Relaxed crystal structures

La5Ge2Te2 (Cmce), relaxed in r2SCAN+rVV10:
{"group": "Cmce", "cell": {"a": 16.033, "b": 8.297, "c": 8.374}, "sites": [["La", "4a", 0, 0, 0], ["La", "16g", 0.1263, 0.1624, 0.339], ["Ge", "8f", 0, 0.1437, 0.6421], ["Te", "8d", 0.2028, 0, 0]]}

Ba3Ge4Te (Pnma), relaxed in r2SCAN+rVV10:
{"group": "Pnma", "cell": {"a": 9.171, "b": 13.363, "c": 8.968}, "sites": [["Ba", "4c", 0.4661, 0.25, 0.1104], ["Ba", "8d", 0.2884, 0.0647, 0.7086], ["Te", "4b", 0, 0, 0.5], ["Ge", "8d", 0.0907, 0.153, 0.0431], ["Ge", "4c", 0.8522, 0.25, 1.0316], ["Ge", "4c", 0.0323, 0.25, 0.809]]}

Li6GeTe (I41/amd), relaxed in r2SCAN+rVV10:
{"group": "I4_1/amd", "origin": 1, "cell": {"a": 6.414, "c": 12.724}, "sites": [["Ge", "4a", 0, 0, 0], ["Te", "4b", 0, 0, 0.5], ["Li", "8e", 0, 0, 0.2585], ["Li", "16f", 0.2158, 0.25, 0.125]]}

Ra4GeTe2 (I-42d), relaxed in r2SCAN+rVV10:
{"group": "I-42d", "cell": {"a": 10.522, "c": 10.848}, "sites": [["Ra", "16e", 0.0672, 0.3126, 0.9547], ["Ge", "4a", 0, 0, 0], ["Te", "8d", 0.3838, 0.25, 0.125]]}

Ba4GeTe2 (Pbam), relaxed in r2SCAN+rVV10:
{"group": "Pbam", "cell": {"a": 8.707, "b": 13.657, "c": 5.181}, "sites": [["Ge", "2a", 0, 0, 0], ["Te", "4h", 0.08, 0.3152, 0.5], ["Ba", "4h", 0.2249, 0.0498, 0.5], ["Ba", "4g", 0.3531, 0.2876, 0]]}

Sr4GeTe2 (Pnma), no spin, relaxed in r2SCAN+rVV10:
{"group": "Pnma", "cell": {"a": 13.383, "b": 4.634, "c": 16.483}, "sites": [["Ge", "4c", 0.7338, 0.25, 0.6492], ["Te", "4c", 0.4348, 0.25, 0.0962], ["Te", "4c", 0.3865, 0.25, 0.6056], ["Sr", "4c", 0.2464, 0.25, 0.2171], ["Sr", "4c", 0.172, 0.25, 0.4736], ["Sr", "4c", 0.4715, 0.25, 0.7947], ["Sr", "4c", 0.4268, 0.25, 0.406]]}

Sr3GeTe (Pnma), relaxed in r2SCAN+rVV10:
{"group": "Pnma", "cell": {"a": 8.494, "b": 11.477, "c": 7.977}, "sites": [["Sr", "4c", 0.4329, 0.25, 0.14], ["Sr", "8d", 0.303, 0.0691, 0.6921], ["Ge", "4b", 0, 0, 0.5], ["Te", "4c", 0.0753, 0.25, 0.9688]]}

Sr5Ge2Te2 (Cmce), relaxed in r2SCAN+rVV10:
{"group": "Cmce", "cell": {"a": 16.608, "b": 8.407, "c": 8.417}, "sites": [["Sr", "4a", 0, 0, 0], ["Sr", "16g", 0.1302, 0.17, 0.3315], ["Ge", "8f", 0, 0.1153, 0.6149], ["Te", "8d", 0.2053, 0, 0]]}

Sr5Ge2Te2 (Cmce), relaxed in r2SCANh:
{"group": "Cmce", "cell": {"a": 16.708, "b": 8.442, "c": 8.456}, "sites": [["Sr", "4a", 0, 0, 0], ["Sr", "16g", 0.1299, 0.1693, 0.3321], ["Ge", "8f", 0, 0.1149, 0.6146], ["Te", "8d", 0.2049, 0, 0]]}
